Relaxed point defects in ThW6S8 (R-3)

Each is one defect in a periodic cell, named by the atoms that it adds and removes. Nearby atoms may have rearranged, and its site needn't be the most stable one. Unless it was free, the lattice is the bulk crystal's, which may come from another functional.

One S vacancy (S31Th4W24), relaxed in r2SCAN:
59
Lattice="0 10.5467 3.8176 9.1337 -15.8201 0 9.1337 15.8201 0" pbc="T T T"
Th 9.134 15.82 0.057
W 8.257 -11.818 0.794
W 10.664 -10.694 0.799
W 8.481 -9.17 0.8
W 3.674 -3.888 0.799
W 12.834 -3.891 0.8
W 6.086 -2.76 0.8
W 15.24 -2.76 0.794
W 3.904 -1.242 0.794
W 13.063 -1.238 0.799
W 8.275 4.069 0.782
W 10.606 5.131 0.782
W 8.521 6.619 0.782
S 10.883 -8.263 0.938
S 5.67 -5.294 0.938
S 10.848 -2.264 0.938
S 6.302 -0.322 0.944
S 15.488 -0.319 0.949
S 1.114 2.567 0.949
S 10.239 2.617 0.943
S 6.281 5.644 0.943
S 15.395 5.619 0.944
S 10.881 7.559 0.943
S 5.704 10.524 0.944
S 10.8 13.572 0.949
S 9.134 -5.273 1.091
S 4.579 2.649 1.055
S 13.684 2.641 1.055
S 9.138 10.53 1.055
S 9.136 -0.007 2.749
S 4.56 7.912 2.749
S 13.706 7.915 2.749
S 7.486 12.874 2.83
S 12.509 15.866 2.83
S 7.406 18.72 2.83
S 7.422 -2.999 2.867
S 12.59 0.031 2.866
S 7.379 2.963 2.882
S 2.866 4.901 2.866
S 12.012 4.909 2.882
S 8.01 7.948 2.882
S 17.154 7.927 2.867
S 2.825 10.892 2.867
S 11.946 10.888 2.866
W 9.774 3.884 3.011
W 7.611 5.414 3.011
W 10.017 6.522 3.011
W 5.236 11.815 3.005
W 14.335 11.801 3.008
W 3.052 13.325 3.008
W 12.154 13.324 3.009
W 14.551 14.447 3.005
W 5.462 14.453 3.009
W 9.786 19.684 3.009
W 7.614 21.198 3.005
W 10.013 22.334 3.008
Th 4.583 2.623 3.814
Th 13.705 2.657 3.814
Th 9.114 10.54 3.814
